Relaxed structures from a DFT study of an interstitial O2 molecule in amorphous In-Zn oxide (In:Zn = 1:5)

They can include metastable forms and reference structures, such as a clean host or a free molecule. Learned potentials proposed many of the starting structures, and made any amorphous part.

A periodic cell (In12O80Zn60, net moment 2 μB), relaxed in r2SCAN:
152
Lattice="12.3083 0 0 0 12.3083 0 0 0 12.3083" pbc="T T T"
Zn 9.794 8.331 0
O 0.427 0.225 0.122
O 2.806 4.92 0.114
Zn 7.483 6.194 0.185
Zn 8.533 10.984 0.221
Zn 6.167 0.029 0.253
O 9.603 5.489 0.347
Zn 6.32 2.89 0.571
O 0.166 4.088 0.764
Zn 9.266 1.827 0.899
O 0.442 6.924 1.005
Zn 3.303 10.157 1.001
Zn 11.231 11.644 0.993
O 3.067 1.435 1.092
O 3.183 8.088 1.069
O 4.988 4.034 1.331
O 4.954 10.993 1.325
O 0.462 3.123 1.448
Zn 3.184 3.339 1.465
In 0.738 8.889 1.604
O 7.889 2.862 1.714
In 2.375 6.189 1.722
Zn 5.036 7.677 1.732
Zn 1.429 0.49 1.758
Zn 8.661 4.55 1.945
In 11.092 6.012 1.881
O 9.871 7.834 1.911
O 10.369 0.765 2.1
O 5.997 1.012 2.062
O 8.365 10.682 2.162
O 7.327 5.904 2.299
O 11.783 10.301 2.363
Zn 6.477 10.524 2.456
O 2.503 11.246 2.532
In 4.213 0.243 2.653
O 10.372 4.13 2.738
O 2.232 4.394 2.743
Zn 5.552 4.999 2.905
Zn 8.011 7.617 2.884
O 6.288 8.604 2.869
Zn 9.933 9.545 2.929
O 4.216 6.427 3.035
Zn 11.239 2.217 3.112
Zn 9.061 12.168 3.218
Zn 6.906 2.197 3.289
O 0.486 0.954 3.428
O 1.56 8.319 3.45
O 12.086 5.856 3.812
Zn 12.019 11.448 3.983
Zn 2.265 10.089 4.103
O 5.788 3.516 4.198
O 8.105 1.071 4.334
O 10.189 11.007 4.349
Zn 1.387 4.645 4.385
Zn 3.19 7.298 4.394
O 5.793 11.141 4.365
O 8.799 8.485 4.481
Zn 10.668 4.709 4.602
Zn 5.688 9.122 4.632
O 3.638 0.875 4.703
Zn 0.409 7.404 4.762
O 3.707 9.106 4.932
O 10.934 2.749 4.98
In 1.599 1.04 5.248
O 1.188 11.212 5.302
Zn 9.247 2.064 5.53
Zn 4.616 2.444 5.478
O 1.521 3.14 5.547
O 2.005 6.213 5.48
Zn 7.162 12.137 5.463
Zn 8.393 7.186 5.78
Zn 4.575 11.777 5.798
Zn 6.332 4.364 5.871
O 9.976 5.878 5.948
O 11.789 8.661 5.856
In 9.823 9.762 5.98
O 7.984 3.374 6.289
O 5.803 1.08 6.443
Zn 12.176 2.841 6.5
O 5.836 8.596 6.482
O 7.179 5.946 6.557
O 8.058 10.895 6.646
O 4.476 4.014 6.673
Zn 2.89 5.184 6.894
Zn 3.828 8.901 6.861
Zn 0.542 10.058 6.858
Zn 11.005 7.252 6.99
O 11.104 10.988 7.229
O 0.876 1.218 7.321
O 9.182 1.251 7.3
In 8.96 4.776 7.431
O 9.277 8.136 7.407
Zn 5.842 6.955 7.482
Zn 7.295 1.939 7.591
Zn 6.583 10.002 7.564
O 4.645 10.96 7.604
O 10.932 3.792 7.665
O 3.72 6.946 7.691
O 2.178 9.419 7.814
Zn 9.376 11.764 7.888
O 0.054 6.81 8.203
Zn 5.026 0.493 8.325
O 1.812 4.283 8.371
Zn 1.822 7.584 8.362
Zn 12.194 12.193 8.428
Zn 12.258 4.898 8.457
Zn 10.238 2.234 8.566
Zn 1.924 2.285 8.586
Zn 4.627 3.631 8.638
O 6.541 3.411 8.783
O 3.812 1.841 8.963
O 6.8 0.522 9.083
Zn 3.341 10.367 9.191
O 7.234 9.418 9.268
O 8.989 5.581 9.362
O 6.354 6.827 9.359
In 8.659 7.755 9.416
O 11.456 1.219 9.64
Zn 4.299 6.82 9.604
O 0.273 10.725 9.62
Zn 7.008 5.021 9.785
O 9.437 11.471 9.78
O 8.915 2.728 9.964
Zn 7.495 11.271 9.972
O 4.112 4.937 10.05
O 4.135 8.751 10.216
Zn 7.025 2.121 10.281
O 1.768 6.981 10.299
Zn 12.052 7.005 10.267
Zn 10.874 10.202 10.287
O 11.983 4.998 10.445
O 10.584 8.196 10.432
In 1.959 4.75 10.546
O 3.104 11.713 10.555
Zn 9.706 0.939 10.714
O 1.758 2.536 10.673
In 10.013 4.271 11
In 6.151 8.678 11.014
In 3.496 1.365 11.136
Zn 1.262 11.305 11.12
Zn 0.039 1.82 11.297
O 5.546 1.64 11.543
O 8.08 7.82 11.515
Zn 2.66 8.236 11.465
O 6.86 4.512 11.636
O 6.778 10.618 11.69
O 8.244 0.59 12.048
O 10.644 2.479 11.987
Zn 4.85 5.139 11.953
O 10.31 10.294 12.229
O 5.57 7.029 12.296
O 1.659 9.78 12.263

A periodic cell (In12O80Zn60, net moment 2 μB), relaxed in HSE06:
152
Lattice="12.3083 0 0 0 12.3083 0 0 0 12.3083" pbc="T T T"
O 0.423 0.215 0.122
O 2.81 4.935 0.088
Zn 6.152 0.026 0.25
Zn 7.472 6.195 0.182
Zn 8.518 10.988 0.236
O 9.628 5.486 0.341
Zn 6.305 2.882 0.591
O 0.192 4.099 0.77
Zn 9.259 1.817 0.888
O 0.436 6.929 1.036
Zn 3.311 10.152 1.023
Zn 11.231 11.631 0.995
O 3.055 1.445 1.094
O 3.183 8.087 1.079
O 0.385 3.071 1.334
O 4.981 4.039 1.33
O 4.955 11.01 1.339
Zn 3.182 3.355 1.462
In 0.751 8.885 1.611
O 7.892 2.861 1.713
In 2.38 6.185 1.695
Zn 5.041 7.662 1.735
Zn 1.426 0.483 1.756
Zn 8.67 4.549 1.917
In 11.081 6.038 1.907
O 9.861 7.833 1.907
O 10.358 0.761 2.097
O 5.98 1.029 2.069
O 8.354 10.683 2.171
O 7.334 5.907 2.289
O 11.789 10.286 2.356
Zn 6.466 10.526 2.482
O 2.517 11.257 2.538
In 4.199 0.269 2.631
O 10.377 4.155 2.734
O 2.169 4.407 2.691
Zn 5.563 4.995 2.9
Zn 8.003 7.624 2.886
O 6.278 8.603 2.881
Zn 9.93 9.543 2.929
O 4.207 6.411 3.02
Zn 11.212 2.192 3.142
Zn 9.07 12.157 3.228
Zn 6.92 2.193 3.292
O 0.48 0.946 3.43
O 1.562 8.341 3.454
O 12.069 5.873 3.823
Zn 12.027 11.434 3.978
Zn 2.28 10.097 4.108
O 5.806 3.52 4.206
O 8.114 1.065 4.341
Zn 1.399 4.652 4.365
Zn 3.189 7.303 4.369
O 10.198 10.994 4.351
O 5.811 11.133 4.39
O 8.808 8.48 4.486
Zn 10.669 4.716 4.603
Zn 5.687 9.127 4.648
O 3.636 0.878 4.692
Zn 0.425 7.407 4.762
O 3.71 9.099 4.938
O 10.912 2.757 4.984
In 1.602 1.04 5.233
O 1.196 11.22 5.297
Zn 4.627 2.445 5.469
O 1.506 3.128 5.512
O 2.02 6.208 5.465
Zn 7.173 12.136 5.476
Zn 9.233 2.066 5.552
Zn 8.415 7.19 5.799
Zn 4.585 11.789 5.795
Zn 6.339 4.36 5.887
O 11.789 8.657 5.859
O 9.985 5.882 5.962
In 9.829 9.76 5.979
O 7.991 3.383 6.32
O 5.806 1.08 6.446
Zn 12.175 2.831 6.487
O 5.835 8.597 6.495
O 7.186 5.948 6.551
O 8.072 10.885 6.649
O 4.479 4.01 6.673
Zn 0.546 10.056 6.845
Zn 2.9 5.193 6.892
Zn 3.826 8.893 6.865
Zn 11.009 7.265 7.004
O 11.105 10.984 7.222
O 0.884 1.218 7.304
O 9.177 1.249 7.314
In 8.973 4.79 7.429
O 9.284 8.147 7.42
Zn 5.855 6.955 7.482
Zn 7.297 1.942 7.612
Zn 6.594 9.997 7.569
O 4.646 10.966 7.606
O 10.94 3.797 7.656
O 3.717 6.949 7.695
O 2.179 9.422 7.82
Zn 9.382 11.761 7.887
O 0.058 6.807 8.209
Zn 5.035 0.493 8.326
O 1.814 4.281 8.368
Zn 1.823 7.593 8.38
Zn 12.186 12.197 8.423
Zn 12.261 4.895 8.465
Zn 1.93 2.284 8.577
Zn 10.226 2.257 8.566
Zn 4.625 3.622 8.639
O 6.533 3.404 8.799
O 3.81 1.834 8.965
O 6.799 0.518 9.098
Zn 3.357 10.373 9.191
O 8.991 5.586 9.349
O 7.243 9.411 9.275
O 6.355 6.821 9.357
In 8.664 7.752 9.419
O 11.446 1.228 9.619
Zn 4.311 6.821 9.598
O 0.263 10.74 9.63
Zn 7.021 5.015 9.788
O 9.435 11.478 9.781
O 8.914 2.749 9.97
O 4.111 4.939 10.04
Zn 7.501 11.267 9.989
O 4.145 8.753 10.224
Zn 7.013 2.118 10.291
O 1.77 6.979 10.308
Zn 12.049 6.994 10.262
Zn 10.867 10.203 10.291
O 11.983 4.988 10.447
O 10.581 8.193 10.427
In 1.976 4.752 10.527
O 3.101 11.723 10.555
Zn 9.693 0.949 10.701
O 1.762 2.537 10.673
In 10.023 4.267 11.008
In 6.16 8.673 11.005
In 3.487 1.365 11.127
Zn 1.267 11.287 11.127
Zn 0.035 1.792 11.272
O 8.078 7.81 11.503
Zn 2.668 8.236 11.469
O 5.523 1.638 11.551
O 6.855 4.51 11.639
O 6.769 10.604 11.694
Zn 4.856 5.141 11.945
O 8.226 0.589 12.04
O 10.638 2.468 11.972
O 10.29 10.294 12.232
O 5.567 7.043 12.286
Zn 9.786 8.33 12.3
O 1.667 9.773 12.281

A periodic cell (In12O80Zn60, charge -1, net moment 1 μB), relaxed in r2SCAN:
152
Lattice="12.3083 0 0 0 12.3083 0 0 0 12.3083" pbc="T T T"
O 2.708 4.593 0.031
Zn 7.659 6.132 0.045
O 2.059 9.559 0.007
O 0.523 0.078 0.151
Zn 6.212 0.195 0.292
Zn 8.451 11.067 0.324
O 9.513 5.36 0.393
Zn 3.493 10.652 0.607
Zn 6.292 2.992 0.709
O 0.053 7.022 0.777
Zn 9.296 1.9 1.025
Zn 11.294 11.579 1.046
O 3.098 1.377 1.07
O 5.107 11.209 1.317
Zn 3.291 3.233 1.379
O 4.993 4.247 1.383
O 12.211 4.204 1.389
In 1.645 5.684 1.408
O 2.814 7.402 1.591
In 1.027 8.748 1.649
Zn 1.527 0.419 1.783
O 9.693 7.996 1.797
O 7.973 3.007 1.851
In 10.768 6.17 1.894
O 7.066 6.333 1.916
Zn 5.161 7.225 1.866
O 5.882 1.366 2.037
O 0.276 3.095 2.011
O 10.356 0.671 2.132
Zn 8.123 4.799 2.245
O 8.327 10.665 2.231
O 11.9 10.154 2.304
O 2.659 11.221 2.496
Zn 6.431 10.538 2.635
Zn 7.9 7.906 2.712
In 4.334 0.269 2.831
O 2.696 4.48 2.848
O 6.121 8.684 2.86
Zn 10.014 9.54 2.945
Zn 11.423 1.894 3.172
Zn 4.72 4.755 3.254
Zn 9.072 12.1 3.318
Zn 6.931 2.234 3.385
O 9.461 5.439 3.446
O 0.59 0.688 3.487
O 12.242 5.782 3.524
O 1.428 8.427 3.697
O 4.688 6.629 3.785
Zn 2.884 7.154 3.877
Zn 12.095 11.206 4.005
Zn 2.302 10.141 4.082
O 5.737 11.487 4.218
O 5.716 3.461 4.313
Zn 1.5 4.507 4.326
O 8.14 1.078 4.361
O 8.885 8.443 4.402
O 10.242 10.927 4.39
Zn 10.911 4.698 4.546
Zn 5.436 8.371 4.616
O 10.915 2.79 4.811
O 3.631 0.781 4.891
Zn 0.323 7.256 4.877
Zn 8.913 6.638 4.969
O 3.777 9.467 5.096
In 1.606 0.893 5.351
O 1.44 3.005 5.45
O 1.935 6.122 5.368
O 1.173 11.104 5.398
Zn 9.259 2.109 5.538
Zn 7.047 12.216 5.501
Zn 4.635 2.348 5.63
Zn 4.427 11.279 5.689
Zn 6.341 4.408 5.936
O 11.718 8.573 5.926
In 9.706 9.644 6.001
O 10.428 5.865 6.052
O 7.52 5.935 6.163
O 8.045 3.406 6.355
O 5.929 1.176 6.532
Zn 12.162 2.844 6.487
O 5.735 8.52 6.517
O 7.985 10.887 6.612
O 4.464 4.034 6.706
Zn 3.654 8.593 6.826
Zn 2.853 5.222 6.877
Zn 0.509 9.955 6.914
O 0.794 1.172 7.347
O 9.283 1.253 7.293
Zn 6.919 7.302 7.313
Zn 10.991 7.361 7.277
O 11.04 10.844 7.329
In 9.113 4.856 7.367
O 9.145 8.056 7.475
Zn 6.454 10.046 7.542
Zn 7.394 1.972 7.647
O 10.987 3.732 7.712
O 4.667 11.012 7.664
O 3.354 6.912 7.76
Zn 9.329 11.743 7.848
O 2.148 9.428 7.905
Zn 5.087 0.535 8.242
O 1.729 4.225 8.311
Zn 12.197 4.976 8.538
O 12.305 6.888 8.517
Zn 12.133 12.128 8.475
Zn 1.885 2.224 8.586
Zn 10.262 2.205 8.647
Zn 4.633 3.617 8.653
Zn 1.765 7.684 8.737
O 6.542 3.384 8.802
O 3.8 1.803 8.95
O 6.828 0.553 9.127
O 6.539 6.742 9.134
O 7.199 9.402 9.23
Zn 3.445 10.325 9.193
Zn 4.564 6.806 9.252
O 9.088 5.543 9.368
In 8.706 7.74 9.512
O 11.442 1.151 9.724
Zn 7.124 4.96 9.73
O 0.276 10.692 9.707
O 9.401 11.497 9.763
Zn 7.473 11.252 9.928
O 4.141 5.001 9.997
O 8.935 2.705 10.055
O 4.205 8.7 10.073
Zn 7.018 2.135 10.33
Zn 10.829 10.243 10.282
In 2.006 4.697 10.418
O 10.578 8.215 10.526
O 1.747 2.426 10.616
O 12.017 4.937 10.555
O 1.802 6.918 10.599
Zn 12.093 6.971 10.71
Zn 9.686 0.9 10.801
O 3.249 11.573 10.814
In 6.101 8.776 11.021
In 3.513 1.339 11.121
In 10.104 4.179 11.089
Zn 1.335 11.069 11.193
Zn 0.09 1.718 11.377
O 7.972 7.851 11.52
O 5.531 1.775 11.571
O 6.761 4.591 11.597
Zn 3.12 7.886 11.721
O 6.784 10.678 11.66
Zn 4.816 5.202 11.915
O 10.709 2.391 12.087
O 8.211 0.691 12.181
O 5.016 7.258 12.211
O 10.229 10.443 12.207
Zn 9.731 8.523 12.28

A periodic cell (In12O80Zn60, charge -1, net moment 1 μB), relaxed in HSE06:
152
Lattice="12.3083 0 0 0 12.3083 0 0 0 12.3083" pbc="T T T"
O 2.675 4.587 0.019
Zn 7.68 6.133 0.038
O 2.062 9.562 0.031
O 0.518 0.075 0.161
Zn 6.199 0.2 0.296
Zn 8.443 11.064 0.334
O 9.532 5.35 0.407
Zn 3.491 10.689 0.604
Zn 6.274 2.995 0.718
O 0.047 7.015 0.808
Zn 9.279 1.881 1.022
Zn 11.29 11.572 1.05
O 3.094 1.384 1.051
O 5.117 11.214 1.328
Zn 3.275 3.241 1.366
O 12.203 4.196 1.408
O 4.975 4.256 1.371
In 1.632 5.678 1.384
O 2.784 7.386 1.585
In 1.02 8.736 1.646
Zn 1.537 0.426 1.782
O 7.963 3.005 1.847
O 9.702 8.001 1.784
In 10.766 6.187 1.913
O 7.094 6.333 1.904
Zn 5.213 7.218 1.864
O 0.257 3.094 1.987
O 10.351 0.672 2.135
O 5.855 1.379 2.051
Zn 8.153 4.796 2.23
O 8.33 10.67 2.24
O 11.907 10.147 2.301
O 2.678 11.244 2.505
Zn 6.432 10.532 2.647
Zn 7.92 7.906 2.713
In 4.346 0.258 2.845
O 2.678 4.492 2.832
O 6.146 8.679 2.875
Zn 10.019 9.543 2.945
Zn 11.423 1.883 3.184
Zn 4.707 4.746 3.246
Zn 9.084 12.098 3.33
Zn 6.928 2.233 3.383
O 9.456 5.459 3.447
O 0.591 0.688 3.489
O 12.224 5.784 3.539
O 1.438 8.433 3.682
O 4.691 6.628 3.759
Zn 2.874 7.121 3.821
Zn 12.1 11.203 4
Zn 2.314 10.137 4.077
O 5.738 11.493 4.226
O 5.714 3.466 4.316
Zn 1.496 4.508 4.322
O 8.141 1.08 4.362
O 8.913 8.444 4.403
O 10.252 10.925 4.398
Zn 10.891 4.707 4.552
Zn 5.413 8.365 4.612
O 10.898 2.795 4.806
O 3.628 0.784 4.894
Zn 0.346 7.262 4.869
Zn 8.917 6.648 4.993
O 3.782 9.48 5.103
In 1.611 0.893 5.341
O 1.421 2.992 5.426
O 1.955 6.12 5.351
O 1.185 11.112 5.387
Zn 9.247 2.113 5.549
Zn 7.053 12.22 5.505
Zn 4.644 2.347 5.632
Zn 4.425 11.286 5.698
Zn 6.346 4.404 5.938
O 11.73 8.572 5.925
In 9.717 9.647 6.001
O 10.421 5.863 6.067
O 7.519 5.935 6.172
O 8.048 3.416 6.374
O 5.933 1.175 6.54
Zn 12.149 2.816 6.474
O 5.734 8.518 6.516
O 7.995 10.882 6.606
O 4.469 4.033 6.715
Zn 3.659 8.61 6.836
Zn 2.866 5.233 6.873
Zn 0.517 9.96 6.896
O 0.807 1.17 7.335
O 9.277 1.258 7.302
Zn 6.88 7.278 7.319
Zn 10.995 7.369 7.272
O 11.043 10.848 7.324
In 9.116 4.862 7.367
O 9.161 8.075 7.477
Zn 6.466 10.036 7.538
Zn 7.391 1.975 7.659
O 10.986 3.731 7.697
O 4.676 11.01 7.673
O 3.36 6.919 7.761
Zn 9.33 11.745 7.842
O 2.148 9.431 7.914
Zn 5.099 0.531 8.25
O 1.736 4.227 8.319
Zn 12.199 4.959 8.534
O 0.003 6.874 8.505
Zn 12.125 12.136 8.477
Zn 1.891 2.224 8.584
Zn 10.25 2.225 8.65
Zn 4.633 3.608 8.661
Zn 1.769 7.678 8.728
O 6.54 3.38 8.816
O 3.802 1.793 8.96
O 6.833 0.548 9.14
O 6.527 6.739 9.14
O 7.201 9.396 9.231
Zn 3.453 10.323 9.203
O 9.078 5.558 9.345
Zn 4.552 6.804 9.266
In 8.703 7.743 9.495
O 11.432 1.163 9.715
Zn 7.134 4.959 9.732
O 0.273 10.71 9.718
O 9.4 11.503 9.759
Zn 7.479 11.245 9.948
O 4.133 4.997 10.005
O 8.939 2.728 10.068
O 4.212 8.701 10.088
Zn 7.009 2.131 10.335
Zn 10.826 10.248 10.279
In 2.006 4.698 10.41
O 12.002 4.928 10.546
O 10.571 8.216 10.506
O 1.749 2.421 10.612
O 1.798 6.911 10.596
Zn 12.082 6.962 10.653
Zn 9.678 0.906 10.794
O 3.246 11.58 10.834
In 6.11 8.765 11.013
In 3.505 1.341 11.123
In 10.116 4.165 11.115
Zn 1.33 11.064 11.208
Zn 0.087 1.703 11.368
O 7.977 7.843 11.496
O 5.515 1.775 11.576
O 6.766 4.598 11.599
Zn 3.112 7.889 11.731
O 6.779 10.654 11.668
Zn 4.828 5.211 11.909
O 10.7 2.376 12.087
O 8.194 0.683 12.175
O 5.018 7.268 12.215
O 10.219 10.443 12.205
Zn 9.732 8.521 12.263

A periodic cell (In12O80Zn60, charge -2), relaxed in r2SCAN:
152
Lattice="12.3083 0 0 0 12.3083 0 0 0 12.3083" pbc="T T T"
O 2.708 4.617 0.014
Zn 7.637 6.123 0.016
O 2.093 9.541 0.062
O 0.536 0.067 0.166
Zn 6.215 0.197 0.304
O 9.467 5.351 0.334
Zn 8.447 11.046 0.34
O 12.305 7.098 0.593
Zn 6.293 3.01 0.685
Zn 3.506 10.617 0.696
O 3.083 1.399 1.048
Zn 9.307 1.88 1.046
Zn 11.302 11.566 1.053
Zn 3.323 3.252 1.337
O 5.128 11.215 1.344
O 5.014 4.277 1.367
In 1.511 5.597 1.4
O 12.123 4.296 1.482
O 2.699 7.293 1.614
In 0.989 8.68 1.667
Zn 1.536 0.432 1.795
O 7.967 2.996 1.822
In 10.78 6.156 1.798
O 9.67 7.991 1.766
O 7.084 6.328 1.902
Zn 5.209 7.185 1.882
O 5.867 1.397 2.032
O 10.38 0.665 2.151
Zn 8.148 4.79 2.204
O 11.903 10.139 2.311
O 8.337 10.664 2.251
O 2.691 11.267 2.522
Zn 7.913 7.902 2.714
Zn 6.444 10.532 2.668
O 12.213 3.622 2.794
O 2.721 4.435 2.825
In 4.353 0.295 2.854
O 6.134 8.675 2.881
Zn 10.032 9.513 2.945
Zn 11.432 1.9 3.191
Zn 4.705 4.731 3.254
Zn 9.097 12.093 3.338
Zn 6.947 2.236 3.377
O 9.493 5.38 3.393
O 12.187 6.161 3.412
O 0.603 0.685 3.497
O 1.506 8.5 3.714
O 4.671 6.622 3.766
Zn 2.817 7.041 3.768
Zn 12.117 11.194 4.007
Zn 2.351 10.178 4.104
Zn 1.443 4.37 4.226
O 5.765 11.524 4.221
O 5.725 3.453 4.309
O 8.154 1.085 4.361
Zn 11.058 4.685 4.361
O 8.934 8.42 4.395
O 10.262 10.915 4.401
Zn 5.394 8.35 4.618
O 3.636 0.794 4.906
O 10.933 2.757 4.92
Zn 9.012 6.585 4.885
Zn 0.339 7.341 4.858
O 3.826 9.539 5.131
O 1.877 6.022 5.269
In 1.604 0.897 5.375
O 1.18 11.115 5.417
O 1.503 2.999 5.532
Zn 7.077 12.223 5.516
Zn 9.264 2.113 5.56
Zn 4.639 2.359 5.642
Zn 4.464 11.332 5.715
Zn 6.359 4.421 5.917
O 10.508 5.81 5.982
O 11.735 8.602 5.963
In 9.722 9.632 6.006
O 7.576 5.925 6.077
O 8.027 3.393 6.378
O 5.921 1.159 6.541
Zn 12.165 2.849 6.506
O 5.746 8.489 6.518
O 7.991 10.869 6.613
O 4.477 4.052 6.694
Zn 2.811 5.197 6.798
Zn 3.653 8.602 6.814
Zn 0.516 9.975 6.938
Zn 7.006 7.295 7.238
Zn 11.002 7.31 7.23
O 9.253 1.239 7.316
In 9.165 4.851 7.303
O 0.795 1.152 7.378
O 9.145 8.022 7.446
O 11.037 10.844 7.362
Zn 6.451 10.019 7.54
Zn 7.379 1.968 7.662
O 3.322 6.9 7.696
O 4.685 11.01 7.687
O 10.992 3.722 7.762
O 2.153 9.43 7.913
Zn 9.325 11.731 7.862
Zn 5.084 0.534 8.265
O 1.727 4.23 8.308
O 12.287 6.891 8.522
Zn 12.144 12.121 8.508
Zn 1.879 2.231 8.586
Zn 4.62 3.634 8.64
Zn 12.191 4.985 8.561
Zn 10.249 2.187 8.659
Zn 1.753 7.671 8.712
O 6.52 3.361 8.813
O 3.798 1.812 8.949
O 6.821 0.543 9.148
O 6.547 6.723 9.057
Zn 4.573 6.808 9.166
O 7.206 9.396 9.228
Zn 3.45 10.317 9.198
O 9.088 5.527 9.319
In 8.698 7.716 9.491
O 11.436 1.143 9.741
Zn 7.14 4.953 9.688
O 0.285 10.685 9.744
O 9.395 11.493 9.778
Zn 7.469 11.24 9.938
O 4.139 5.028 9.971
O 4.214 8.673 10.046
O 8.924 2.69 10.075
Zn 7.008 2.134 10.337
Zn 10.824 10.235 10.28
In 2.01 4.71 10.403
O 10.55 8.224 10.494
O 1.744 2.425 10.615
O 12.023 4.936 10.575
O 1.818 6.923 10.562
Zn 9.683 0.887 10.823
Zn 12.1 6.988 10.776
O 3.251 11.566 10.796
In 6.087 8.773 11.016
In 3.504 1.328 11.117
In 10.124 4.148 11.09
Zn 1.361 11.041 11.227
Zn 0.098 1.714 11.389
O 7.947 7.84 11.496
O 5.523 1.766 11.574
O 6.725 4.601 11.556
Zn 3.1 7.859 11.725
O 6.779 10.665 11.67
Zn 4.793 5.227 11.896
O 10.705 2.349 12.09
O 8.207 0.67 12.209
O 4.982 7.286 12.247
O 10.229 10.442 12.213
Zn 9.725 8.514 12.255

A periodic cell (In12O80Zn60, charge -2), relaxed in HSE06:
152
Lattice="12.3083 0 0 0 12.3083 0 0 0 12.3083" pbc="T T T"
O 2.674 4.607 0.001
Zn 7.654 6.124 0.007
O 2.094 9.544 0.077
O 0.531 0.062 0.176
Zn 6.204 0.203 0.309
Zn 8.438 11.041 0.35
O 9.481 5.341 0.351
O 12.289 7.095 0.594
Zn 6.277 3.011 0.694
Zn 3.506 10.664 0.668
O 3.076 1.408 1.022
Zn 9.291 1.856 1.048
Zn 11.298 11.563 1.06
Zn 3.309 3.26 1.324
O 4.998 4.283 1.353
In 1.489 5.586 1.371
O 5.14 11.217 1.353
O 12.108 4.305 1.512
O 2.659 7.275 1.584
In 0.98 8.671 1.653
Zn 1.55 0.439 1.793
O 7.956 2.99 1.82
In 10.78 6.176 1.814
O 9.677 7.997 1.753
O 7.109 6.324 1.891
Zn 5.259 7.183 1.877
O 5.837 1.407 2.052
O 10.38 0.669 2.162
Zn 8.182 4.783 2.183
O 11.908 10.13 2.307
O 8.341 10.672 2.261
O 2.71 11.285 2.523
Zn 7.932 7.896 2.714
Zn 6.448 10.522 2.676
O 12.198 3.642 2.789
O 2.707 4.451 2.806
In 4.369 0.272 2.873
O 6.159 8.668 2.897
Zn 10.035 9.516 2.946
Zn 11.443 1.906 3.197
Zn 4.697 4.727 3.241
Zn 6.942 2.236 3.377
O 9.487 5.403 3.394
O 12.173 6.166 3.419
Zn 9.11 12.093 3.353
O 0.608 0.689 3.495
O 4.665 6.624 3.736
Zn 2.801 7.005 3.719
O 1.515 8.496 3.685
Zn 12.119 11.199 3.998
Zn 2.359 10.168 4.091
Zn 1.448 4.362 4.217
O 5.765 11.517 4.233
O 5.72 3.461 4.312
O 8.153 1.087 4.365
Zn 11.036 4.693 4.361
O 8.959 8.423 4.394
O 10.271 10.914 4.409
Zn 5.372 8.342 4.615
Zn 0.357 7.348 4.848
O 3.635 0.789 4.912
O 10.919 2.763 4.917
Zn 9.015 6.595 4.907
O 3.822 9.54 5.136
O 1.887 6.014 5.255
In 1.609 0.894 5.365
O 1.19 11.119 5.4
O 1.49 2.982 5.511
Zn 7.08 12.226 5.519
Zn 9.255 2.116 5.571
Zn 4.646 2.357 5.643
Zn 4.456 11.329 5.725
Zn 6.362 4.419 5.919
O 10.505 5.813 5.994
O 11.745 8.601 5.963
In 9.733 9.635 6.005
O 7.573 5.929 6.085
O 8.032 3.406 6.391
O 5.924 1.16 6.548
Zn 12.156 2.829 6.497
O 5.744 8.488 6.517
O 8.001 10.866 6.607
O 4.478 4.049 6.703
Zn 2.818 5.207 6.798
Zn 3.658 8.617 6.831
Zn 0.523 9.982 6.92
Zn 6.983 7.282 7.249
Zn 11.006 7.321 7.231
O 9.247 1.248 7.328
In 9.168 4.858 7.297
O 0.807 1.15 7.366
O 9.154 8.042 7.444
O 11.04 10.851 7.353
Zn 6.464 10.012 7.536
Zn 7.377 1.974 7.669
O 10.99 3.724 7.749
O 3.32 6.905 7.698
O 4.691 11.007 7.696
O 2.152 9.433 7.924
Zn 9.327 11.735 7.855
Zn 5.099 0.529 8.273
O 1.726 4.23 8.315
O 12.285 6.881 8.523
Zn 12.131 12.135 8.508
Zn 1.886 2.23 8.583
Zn 4.625 3.623 8.646
Zn 12.185 4.974 8.568
Zn 10.232 2.215 8.667
Zn 1.749 7.665 8.709
O 6.523 3.361 8.824
O 3.802 1.8 8.959
O 6.532 6.725 9.065
O 6.828 0.54 9.162
Zn 4.559 6.804 9.178
O 7.212 9.392 9.226
Zn 3.459 10.312 9.213
O 9.076 5.551 9.283
In 8.704 7.721 9.476
O 11.422 1.158 9.733
Zn 7.152 4.957 9.688
O 0.281 10.708 9.751
O 9.395 11.498 9.773
O 4.132 5.019 9.976
Zn 7.476 11.234 9.957
O 8.933 2.716 10.102
O 4.222 8.673 10.061
Zn 7.002 2.135 10.342
Zn 10.823 10.239 10.278
In 2.013 4.709 10.393
O 10.547 8.227 10.479
O 1.747 2.416 10.608
O 12.01 4.923 10.576
O 1.818 6.912 10.562
Zn 9.676 0.889 10.818
Zn 12.094 6.977 10.761
O 3.253 11.569 10.829
In 6.099 8.758 11.001
In 3.498 1.331 11.119
In 10.147 4.123 11.138
Zn 1.353 11.035 11.239
Zn 0.099 1.693 11.381
O 7.955 7.832 11.472
O 5.512 1.766 11.58
O 6.732 4.606 11.556
Zn 3.092 7.854 11.743
O 6.775 10.638 11.675
Zn 4.804 5.233 11.888
O 10.707 2.329 12.105
O 8.193 0.66 12.206
O 4.99 7.291 12.249
Zn 9.727 8.516 12.241
O 10.22 10.446 12.212
